Relaxed surfaces of MoP (P-6m2)

Miller indices refer to the conventional cell with roughly a = 3.2 Å, c = 3.2 Å. A slab's termination, or an adsorbate's site, needn't be the most stable one. Unless it was free, the lattice is the bulk crystal's, which may come from another functional.

A (0001) slab (6 Mo and 6 P atoms), relaxed in RPBE:
12
Lattice="3.2562 0 0 0 5.6399 0 0 0 24.2006" pbc="T T F"
P 1.628 4.666 7.388
Mo 0 0.005 8.929
Mo 1.628 2.826 8.946
P 0 1.914 10.453
P 1.628 4.689 10.481
Mo 0 0 12.093
Mo 1.628 2.82 12.108
P 0 1.869 13.72
P 1.628 4.734 13.748
Mo 0 0.006 15.255
Mo 1.628 2.825 15.272
P 0 1.846 16.812

A (0001) slab with H added as an adsorbate (1 H, 12 Mo and 12 P atoms), relaxed in RPBE with the first 14 atoms held:
25
Lattice="3.2562 5.6399 0 -3.2562 5.6399 0 0 0 24.2006" pbc="T T F"
P -1.628 4.666 6.138
P 1.628 4.666 6.138
Mo 0 0.005 7.679
Mo -1.628 2.826 7.696
Mo 1.628 2.826 7.696
Mo 0 5.645 7.679
P 0 1.914 9.203
P -1.628 4.689 9.231
P 1.628 4.689 9.231
P 0 7.554 9.203
Mo 0 0 10.843
Mo 0 5.64 10.843
Mo -1.628 2.82 10.858
Mo 1.628 2.82 10.858
P 1.628 4.728 12.422
P -0.006 1.873 12.465
P -1.628 4.733 12.542
P 0.006 7.513 12.465
Mo 1.628 2.841 14.033
Mo 0.044 5.654 14.02
Mo 3.212 5.655 14.019
Mo 1.628 8.442 14.029
H 1.63 4.759 14.939
P -0.001 1.86 15.574
P 0.002 7.499 15.574

A (0001) slab with H added as an adsorbate (1 H, 12 Mo and 12 P atoms), relaxed in RPBE with the first 14 atoms held:
25
Lattice="3.2562 5.6399 0 -3.2562 5.6399 0 0 0 24.2006" pbc="T T F"
P -1.628 4.666 6.138
P 1.628 4.666 6.138
Mo 0 0.005 7.679
Mo -1.628 2.826 7.696
Mo 1.628 2.826 7.696
Mo 0 5.645 7.679
P 0 1.914 9.203
P -1.628 4.689 9.231
P 1.628 4.689 9.231
P 0 7.554 9.203
Mo 0 0 10.843
Mo 0 5.64 10.843
Mo -1.628 2.82 10.858
Mo 1.628 2.82 10.858
P 0 7.537 12.446
P 0 1.841 12.464
P -1.626 4.73 12.484
P 1.626 4.73 12.484
Mo -1.594 2.802 14.045
Mo 1.594 2.802 14.045
Mo 0 5.67 14.02
Mo 0 11.252 13.999
H 0 3.891 14.681
P 0 1.687 15.622
P 0 7.512 15.565

A (0001) slab with H added as an adsorbate (1 H, 12 Mo and 12 P atoms), relaxed in RPBE with the first 14 atoms held:
25
Lattice="3.2562 5.6399 0 -3.2562 5.6399 0 0 0 24.2006" pbc="T T F"
P -1.628 4.666 6.138
P 1.628 4.666 6.138
Mo 0 0.005 7.679
Mo -1.628 2.826 7.696
Mo 1.628 2.826 7.696
Mo 0 5.645 7.679
P 0 1.914 9.203
P -1.628 4.689 9.231
P 1.628 4.689 9.231
P 0 7.554 9.203
Mo 0 0 10.843
Mo 0 5.64 10.843
Mo -1.628 2.82 10.858
Mo 1.628 2.82 10.858
P 0 1.866 12.483
P -1.614 4.74 12.497
P 1.614 4.74 12.497
P 0 7.491 12.466
Mo 0 5.638 14.01
Mo -1.588 8.486 14.006
Mo 1.588 8.486 14.006
Mo 0 11.225 13.991
P 0 1.898 15.514
P 0 7.546 15.586
H 0 1.826 16.939
